Relaxed structures: amorphous Al70Nb24La6 oxide

A learned potential made each cell by melting and quenching, and DFT then relaxed it at 0 K.

A cell of the glass, with its volume free (Al25La2Nb9O63), relaxed in r2SCAN+rVV10:
99
Lattice="10.6104 0 0 0 10.6104 0 0 0 10.6104" pbc="T T T"
O 9.728 0.153 0.141
O 3.891 4.259 0.111
Nb 8.453 5.029 0.147
O 1.668 3.527 0.553
Al 0.462 9.798 0.571
O 0.381 7.995 0.665
O 5.101 6.364 0.796
O 5.488 0.278 0.993
Al 0.025 3.392 1.078
O 10.193 5.134 1.115
O 6.351 8.596 1.228
Al 2.753 4.658 1.434
O 3.547 8.801 1.454
La 5.685 2.572 1.743
O 7.609 5.873 1.821
Al 0.277 6.643 1.757
Al 6.313 7.04 1.941
O 1.434 10.446 1.926
O 1.84 5.965 2.238
O 10.387 2.248 2.317
O 8.017 3.355 2.25
Al 6.505 9.982 2.368
O 7.189 0.991 2.683
Al 0.555 0.857 3.039
Al 8.704 1.847 3.04
O 3.01 3.89 2.996
O 9.836 7.208 3.013
Nb 3.315 10.002 2.962
O 3.62 1.288 3.139
Al 7.519 4.721 3.176
O 9.63 0.172 3.433
O 5.817 4.379 3.453
O 5.103 9.69 3.589
O 5.846 7.074 3.65
O 7.434 9.142 3.777
O 0.04 4.743 3.991
Al 2.002 5.218 4.01
Al 2.928 2.592 4.268
O 2.524 9.162 4.33
O 1.326 1.709 4.352
Al 5.139 5.652 4.464
O 3.464 6.112 4.535
O 8.152 5.481 4.619
Al 8.798 9.813 4.589
O 9.113 2.443 4.667
Nb 9.909 6.453 4.694
Al 5.989 8.549 4.729
Al 0.226 3.098 4.909
O 1.179 6.581 5.145
O 1.923 3.895 5.276
O 9.862 8.537 5.276
O 4.252 2.715 5.537
O 5.891 5.713 6.044
Nb 2.787 7.507 5.969
O 4.598 8.031 5.982
O 8.425 0.182 6.096
Al 7.656 5.266 6.382
O 6.793 8.6 6.379
Al 8.872 2.057 6.455
O 10.419 2.996 6.642
O 9.504 5.962 6.615
O 7.584 3.469 6.708
Al 10.548 9.135 6.783
O 1.64 8.729 7.047
O 0.275 0.24 7.189
Al 5.856 7.135 7.223
O 3.277 0.844 7.32
Nb 4.292 2.529 7.35
O 2.869 6.305 7.271
Al 7.793 9.661 7.372
La 0.998 4.754 7.463
O 7.439 6.485 7.71
O 5.876 1.577 7.885
O 9.232 8.67 7.873
Nb 1.773 0.199 8.24
O 8.59 1.741 8.246
O 2.84 3.447 8.239
O 5.377 4.042 8.311
Al 9.072 6.892 8.281
Nb 7.139 3.174 8.647
O 0.217 6.64 8.742
O 8.513 4.484 8.831
O 5.143 6.827 8.909
O 6.981 10.028 8.874
O 1.567 1.556 9.426
O 4.375 9.506 9.419
O 1.406 9.465 9.638
Nb 5.605 0.383 9.718
Al 1.184 7.687 9.693
Al 5.147 5.228 9.821
O 4.229 1.787 9.859
Al 2.812 2.853 9.94
Al 8.904 1.422 9.973
O 8.569 6.679 10.069
O 2.742 7.04 10.118
O 7.114 1.803 10.224
O 6.605 4.301 10.432
O 9.437 3.037 10.519
Nb 4.3 7.959 10.541

A cell of the glass, with its volume free (Al27La2Nb9O66), relaxed in r2SCAN+rVV10:
104
Lattice="10.9237 0 0 0 10.9237 0 0 0 10.9237" pbc="T T T"
O 3.229 2.848 0.114
Al 4.937 7.025 0.096
Al 0.232 4.817 0.177
Al 8.251 7.032 0.195
O 1.818 7.858 0.23
Al 4.146 1.418 0.348
O 0.794 10.344 0.51
O 3.61 10.673 0.524
O 4.288 5.467 0.601
Al 2.302 9.478 0.744
O 7.537 2.348 0.786
Nb 3.025 4.298 1.232
O 10.741 6.215 1.159
O 4.764 8.36 1.156
O 6.497 10.794 1.218
O 1.035 3.776 1.302
Al 10.415 0.194 1.535
O 10.105 2.023 1.546
Al 7.781 9.595 1.452
Al 4.952 9.991 1.628
O 8.344 6.629 1.928
Al 1.169 7.313 1.857
O 4.864 1.691 1.957
Al 6.681 1.569 2.207
O 2.199 5.941 2.419
O 2.111 8.832 2.373
O 9.095 10.31 2.377
O 2.411 2.547 2.845
Nb 0.468 2.721 2.824
Al 9.863 6.026 2.792
O 0.611 0.565 2.903
O 7.153 8.775 2.887
O 4.084 4.423 2.978
O 6.896 3.174 3.09
O 4.146 10.46 3.183
O 10.446 4.338 3.271
O 0.045 7.431 3.326
Al 3.743 1.406 3.449
Al 7.538 7.088 3.593
O 7.024 0.575 3.775
O 6.189 5.958 3.811
Al 3.104 9.157 3.779
Nb 5.775 4.182 4.102
Nb 3.084 5.9 4.137
O 3.763 7.583 4.197
O 8.853 6.021 4.287
Nb 8.262 9.875 4.355
O 4.942 2.087 4.622
O 0.032 2.233 4.739
O 10.169 9.86 4.735
Nb 0.875 0.38 4.823
O 2.58 0.93 4.784
Al 0.266 8.384 4.789
O 1.727 9.433 4.84
O 7.929 8.243 5.053
O 1.627 5.879 5.277
O 4.112 4.768 5.393
La 9.325 4.217 5.543
Nb 6.039 0.808 5.605
O 6.719 3.855 5.75
O 4.823 10.455 5.967
O 7.746 10.742 6.031
O 0.359 7.903 6.462
O 0.478 0.401 6.723
O 1.917 3.213 6.934
Al 3.291 4.228 6.853
Al 1.08 6.287 7.044
O 3.897 8.202 6.955
O 6.214 1.541 7.339
O 10.632 5.248 7.336
Al 6.301 4.212 7.46
O 2.834 5.754 7.59
Nb 0.737 1.996 7.672
O 10.055 2.857 7.671
O 4.624 3.508 7.687
O 8.05 4.726 7.717
O 3.387 0.875 7.845
O 5.852 5.993 7.809
Nb 3.857 9.888 7.801
Al 4.29 6.782 7.868
Al 0.623 8.743 8.023
Al 4.72 1.865 8.257
Al 9.575 4.595 8.615
O 2.082 9.604 8.613
O 0.995 7.151 8.666
O 10.261 9.724 8.711
O 5.371 9.883 8.792
La 7.885 10.501 8.924
Al 7.135 5.724 9.131
O 0.855 1.385 9.409
O 8.116 1.807 9.358
O 6.451 4.097 9.424
O 3.916 7.197 9.552
O 8.838 6.05 9.72
Al 2.205 6.781 9.841
O 5.287 1.635 9.933
Al 0.126 10.779 9.875
Al 6.758 2.59 10.15
O 9.993 3.771 10.23
O 1.842 5.2 10.483
O 6.575 6.723 10.498
O 9.572 0.39 10.765
Al 9.187 2.177 10.861
O 8.238 8.794 10.909

A cell of the glass, with its volume free (Al25La2Nb9O63), relaxed in r2SCAN+rVV10:
99
Lattice="10.72 0 0 0 10.72 0 0 0 10.72" pbc="T T T"
O 2.271 2.978 0.159
O 2.211 10.462 0.161
O 9.356 9.602 0.336
O 4.483 4.43 0.492
Al 6.177 3.739 0.874
O 9.692 4.374 0.997
O 0.078 7.402 0.968
O 8.423 6.946 1.13
O 9.539 1.414 1.195
Al 1.777 6.917 1.196
O 3.633 6.478 1.306
Al 1.679 3.658 1.638
O 7.58 2.956 1.837
Al 10.062 5.952 1.752
O 1.169 5.38 1.866
Nb 2.476 10.177 1.908
Nb 9.42 10.408 1.946
O 7.52 0.057 2.041
Al 9.421 2.973 2.094
O 4.362 9.733 2.134
Al 4.166 4.94 2.23
O 2.306 8.273 2.326
O 0.45 2.768 2.51
O 5.823 4.416 2.548
O 6.201 7.733 2.515
O 0.632 10.454 2.586
O 3.105 3.637 2.752
Nb 4.368 7.795 2.821
O 2.612 1.095 2.89
Al 7.984 7.369 2.868
O 9.154 6.01 3.292
O 9.039 8.932 3.253
Al 0.903 1.412 3.536
Al 7.124 3.74 3.541
O 4.015 6.041 3.684
La 6.105 10.291 3.818
O 8.948 3.394 3.917
Al 3.355 2.371 4.012
O 9.961 0.957 4.076
O 4.564 8.549 4.514
O 4.541 1.12 4.551
O 6.866 2.264 4.627
O 7.643 7.701 4.734
Al 9.252 5.035 4.807
O 1.753 2.327 4.899
O 7.23 5.007 4.881
O 4.434 3.539 5.078
O 0.262 4.89 5.117
O 10.633 7.511 5.057
Nb 8.631 1.556 5.218
Al 4.034 5.224 5.265
Nb 9.38 8.774 5.27
O 7.903 10.553 5.418
Al 5.398 2.21 5.645
O 2.477 7.689 5.714
Al 1.204 6.379 5.772
Al 1.313 3.716 5.96
O 2.479 5.071 5.96
O 5.068 6.342 6.099
Nb 7.073 6.473 6.256
O 10.354 9.851 6.427
O 8.963 5.666 6.488
Nb 4.029 8.165 6.579
O 9.261 2.089 6.794
O 6.142 8.412 6.896
O 8.593 7.98 7.035
O 4.029 9.97 7.065
O 5.71 1.683 7.213
O 0.819 3.323 7.542
O 0.731 6.623 7.482
Al 9.715 6.69 7.842
O 6.908 6.019 8.018
Al 4.753 0.532 8.054
Al 10.341 2.348 8.231
O 3.43 7.329 8.205
Al 10.505 9.896 8.218
Nb 7.269 9.177 8.261
O 1.63 9.486 8.448
O 8.677 10.382 8.45
Al 1.579 7.709 8.646
O 0.341 0.83 8.802
O 3.862 4.387 8.893
O 3.464 1.314 8.994
O 10.341 8.194 9.006
O 6.005 10.373 9.023
Al 1.997 0.335 9.228
O 9.119 2.847 9.398
O 9.157 5.975 9.417
O 7.709 8.06 9.67
Al 7.142 6.311 9.762
Nb 3.878 5.939 9.885
Al 3.83 2.919 10.055
O 2.073 6.832 10.139
O 5.458 6.806 10.051
Al 8.914 4.379 10.157
La 7.553 1.156 10.426
O 7.193 4.676 10.474
O 5.546 2.307 10.63
Al 9.434 7.843 10.584

A cell of the glass, with its volume free (Al25La3Nb8O62), relaxed in r2SCAN+rVV10:
98
Lattice="10.49 0 0 0 10.49 0 0 0 10.49" pbc="T T T"
O 3.514 4.837 0.006
La 4.881 2.794 0.137
Al 9.683 3.95 0.133
Al 4.257 8.191 0.14
Al 1.653 4.913 0.264
O 9.103 0.751 0.386
O 5.802 8.929 0.439
O 6.479 4.572 0.489
O 2.929 9.176 0.659
O 0.016 5.38 0.79
O 8.89 8.736 0.784
Al 7.758 1.74 0.945
Nb 7.247 7.91 1.018
O 3.377 1.183 1.053
O 8.821 3.083 1.385
Al 0.064 0.525 1.544
O 8.34 6.134 1.561
O 3.861 7.136 1.576
Al 3.823 5.408 1.72
O 6.398 1.478 2.018
O 2.231 4.701 2.04
O 1.129 7.355 1.959
Al 6.823 5.167 2.146
O 0.97 1.961 2.203
Nb 9.986 6.471 2.416
Nb 2.502 8.507 2.452
O 1.318 9.997 2.48
O 5.105 4.582 2.582
O 6.412 6.935 2.58
Nb 2.659 1.29 2.81
O 9.334 0.457 2.87
O 7.015 9.295 2.912
O 4.125 10.002 2.945
Al 5.876 0.15 3.031
O 9.442 7.991 3.399
O 3.685 2.674 3.512
O 7.67 4.495 3.578
O 0.093 5.185 3.648
La 9.504 2.824 3.764
Al 1.754 4.519 3.757
Al 6.779 7.979 4.131
O 2.91 8.007 4.243
Al 4.651 4.056 4.276
O 3.173 5.249 4.429
Nb 9.355 9.733 4.386
O 2.572 0.485 4.567
O 1.359 3.075 4.712
O 5.549 0.419 4.792
Al 4.1 9.657 4.829
O 5.218 8.145 4.956
Al 4.017 6.748 5.138
O 7.631 6.699 5.13
O 6.011 3.175 5.19
O 5.354 5.492 5.225
O 9.599 1.054 5.303
Nb 7.202 4.872 5.431
O 0.313 9.222 5.426
O 7.904 9.163 5.402
Al 2.351 1.924 5.588
O 8.787 3.827 5.914
Al 5.7 1.654 6.085
O 3.909 2.078 6.335
O 3.565 9.641 6.521
O 3.52 6.738 6.882
Al 1.002 9.883 6.884
O 1.72 1.048 7.025
Al 9.371 1.552 6.951
O 7.629 1.626 7.105
O 7.435 5.368 7.426
O 10.065 6.014 7.398
La 8.053 7.642 7.38
Al 9.27 4.437 7.563
Al 3.602 0.734 7.656
O 5.384 0.847 7.737
O 10.323 2.87 7.702
O 1.543 8.399 7.725
O 10.035 0.039 7.817
O 2.538 4.061 7.846
Al 3.353 8.406 7.807
Nb 3.608 5.451 8.43
Al 0.643 6.995 8.36
Al 6.915 0.852 8.499
Al 1.471 2.739 8.505
O 5.291 4.663 8.627
O 7.773 9.838 8.866
O 3.457 9.874 8.893
O 9.86 8.022 9.041
O 2.865 1.749 9.13
O 4.135 7.366 9.113
O 8.636 4.321 9.27
Al 6.984 5.159 9.342
O 1.764 6.099 9.347
Nb 9.539 9.786 9.615
O 7.157 6.925 9.762
O 6.862 1.852 9.912
O 0.853 3.433 10.054
Al 2.608 0.207 10.203
O 0.813 0.005 10.377

A cell of the glass, with its volume free (Al25La2Nb9O63), relaxed in r2SCAN+rVV10:
99
Lattice="10.376 0 0 0 10.376 0 0 0 10.376" pbc="T T T"
O 9.948 7.063 0.011
O 1.647 3.732 0.102
O 7.048 4.254 0.122
O 4.473 5.106 0.139
O 4.004 9.305 0.074
Al 2.337 9.884 0.211
Nb 0.639 5.229 0.255
O 7.862 1.214 0.544
O 1.44 8.559 0.94
O 2.258 1.016 0.987
Al 9.064 2.455 1.219
O 9.428 4.537 1.187
Al 8.059 10.02 1.265
O 7.692 6.769 1.396
La 5.779 2.228 1.644
O 1.674 5.948 1.644
Nb 4.824 8.815 1.644
O 6.377 9.811 1.684
O 3.643 3.617 1.842
Al 7.675 4.925 1.933
Al 4.388 5.291 2.048
O 4.653 7.04 2.017
O 9.96 1.314 2.186
Al 1.234 7.512 2.337
Al 1.321 1.208 2.386
O 9.015 9.148 2.409
O 7.916 3.036 2.485
O 5.988 4.718 2.573
Al 8.36 7.517 2.879
O 3.85 9.749 2.894
O 10.104 7.01 3.188
O 1.086 10.093 3.407
O 1.727 2.509 3.506
Al 3.24 3.438 3.635
O 8.101 5.733 3.615
O 4.553 2.108 3.713
Al 9.619 10.374 3.673
O 3.698 5.198 3.838
O 2.344 7.684 3.788
O 7.836 0.586 3.923
Al 2.569 9.428 4.045
O 7.122 8.11 4.063
Al 8.236 2.4 4.19
O 9.456 3.785 4.511
O 1.22 4.787 4.704
Nb 9.803 5.697 4.672
O 9.937 1.462 4.827
Al 0.649 2.984 4.862
Al 2.398 6.173 4.878
O 6.902 3.145 5.144
La 6.086 5.526 5.054
O 9.286 9.192 5.166
O 5.719 0.035 5.355
O 3.054 0.088 5.402
Nb 4.407 1.412 5.426
Nb 7.303 9.419 5.419
O 3.243 3.057 5.603
O 0.731 6.978 5.616
O 8.707 6.145 6.16
O 5.959 7.764 6.285
Al 0.057 8.457 6.307
O 3.228 6.085 6.367
O 0.874 9.999 6.533
O 8.085 1.004 6.587
Al 10.049 1.073 6.617
O 0.856 2.527 6.637
Al 7.134 2.566 6.825
O 5.38 2.113 6.978
Al 2.477 2.927 7.227
O 8.49 3.666 7.24
O 3.791 9.049 7.42
O 7.527 9.14 7.443
Al 2.387 10.095 7.454
O 3.151 1.321 7.795
O 6.023 4.756 7.782
Al 9.374 6.235 7.8
O 10.123 7.825 7.932
Nb 5.442 8.465 7.95
Al 3.015 5.881 8.062
O 9.708 0.628 8.355
O 3.061 4.098 8.393
O 4.49 6.778 8.521
Al 4.87 1.462 8.55
Nb 7.959 0.332 8.71
O 7.189 2.166 8.678
O 10.193 4.922 8.668
O 5.792 10.343 8.692
O 8.015 6.018 8.957
O 1.678 9.502 8.999
Nb 8.507 3.854 9.081
O 1.826 6.485 9.232
Nb 5.93 5.658 9.33
Al 0.845 7.97 9.497
O 6.383 7.618 9.612
O 9.605 2.683 9.915
O 4.556 2.328 10.001
O 8.335 9.225 10.071
Al 8.189 7.423 10.188
Al 3.394 3.628 10.312

A cell of the glass, with its volume free (Al27La2Nb9O66), relaxed in r2SCAN+rVV10:
104
Lattice="10.7913 0 0 0 10.7913 0 0 0 10.7913" pbc="T T T"
O 7.28 4.944 0.068
Al 10.583 10.066 0.193
Nb 0.486 2.408 0.416
Al 3.841 6.921 0.575
O 9.457 2.666 0.738
O 1.717 9.833 0.655
O 2.44 3.435 0.841
O 8.991 10.591 0.802
Al 8.266 1.364 0.921
O 7.521 7.798 1.139
O 5.118 4.04 1.298
Al 9.255 7.443 1.398
O 10.615 8.506 1.452
O 6.252 10.255 1.531
O 5.151 6.92 1.788
O 2.583 7.06 1.828
Al 1.561 8.517 1.801
O 0.829 1.297 1.937
O 4.329 1.313 1.857
Nb 3.802 3.132 2.1
O 7.28 1.909 2.303
O 0.395 3.854 2.296
O 9.397 6.057 2.439
Nb 5.916 8.541 2.38
La 7.127 4.406 2.48
Nb 5.789 0.918 3.099
O 4.433 9.449 3.199
O 3.679 4.799 3.487
Nb 10.506 4.945 3.545
Al 2.926 6.382 3.465
O 1.795 8.797 3.567
O 2.66 2.596 3.685
O 5.452 2.833 3.664
Nb 0.991 1.864 3.774
O 6.798 7.846 3.843
O 1.21 6.267 3.96
O 7.102 10.668 3.966
O 8.854 4.039 4.053
O 9.77 9.31 4.099
Al 3.157 10.144 4.329
O 9.747 1.422 4.354
Al 8.79 10.725 4.442
O 1.663 0.348 4.538
Nb 0.23 8.061 4.614
O 4.419 0.702 4.693
Al 4.775 4.077 4.711
O 6.11 5.212 4.692
O 3.992 7.064 4.755
O 0.388 3.43 4.872
Al 5.831 6.888 4.912
O 9.82 6.614 5.045
Al 9.471 2.952 5.339
O 3.212 9.487 5.988
O 8.497 10.675 6.167
Al 4.363 1.43 6.312
O 4.556 3.279 6.265
Al 3.951 7.922 6.315
O 0.738 8.387 6.306
O 8.083 2.513 6.434
O 5.723 7.805 6.455
O 9.631 4.455 6.581
Al 9.276 6.397 6.716
Al 7.443 0.986 7.084
O 7.622 5.821 7.136
O 8.92 8.153 7.136
O 5.737 0.915 7.294
Al 1.933 9.348 7.277
O 0.388 10.624 7.277
O 3.01 1.3 7.434
Al 8.026 4.059 7.386
O 0.387 2.506 7.691
O 4.777 5.767 7.748
O 2.884 7.733 7.666
Nb 9.494 9.791 7.672
Al 6.24 6.738 7.787
Al 4.946 4.053 7.852
O 10.432 6.255 8.074
O 6.585 3.683 8.336
Nb 0.064 4.209 8.266
O 1.991 4.835 8.296
Al 1.226 1.028 8.428
O 8.152 0.08 8.516
Al 2.6 6.458 8.839
O 2.133 10.143 8.824
O 8.981 3.821 8.93
Al 3.697 1.591 9.055
O 4.167 3.27 9.187
O 6.685 7.521 9.272
O 10.169 9.087 9.433
Al 10.588 7.32 9.49
O 2.087 2.086 9.69
Al 7.483 3.473 9.89
Al 2.646 4.005 9.901
O 1.452 7.294 9.872
O 4.309 0.265 9.977
O 0.101 0.846 10.047
La 6.416 10.128 10.013
O 0.553 4.087 10.151
O 3.453 5.663 10.221
Al 3.048 9.809 10.276
O 7.168 1.824 10.404
Al 7.526 6.636 10.506
O 9.304 6.772 10.533
O 4.141 8.49 10.634
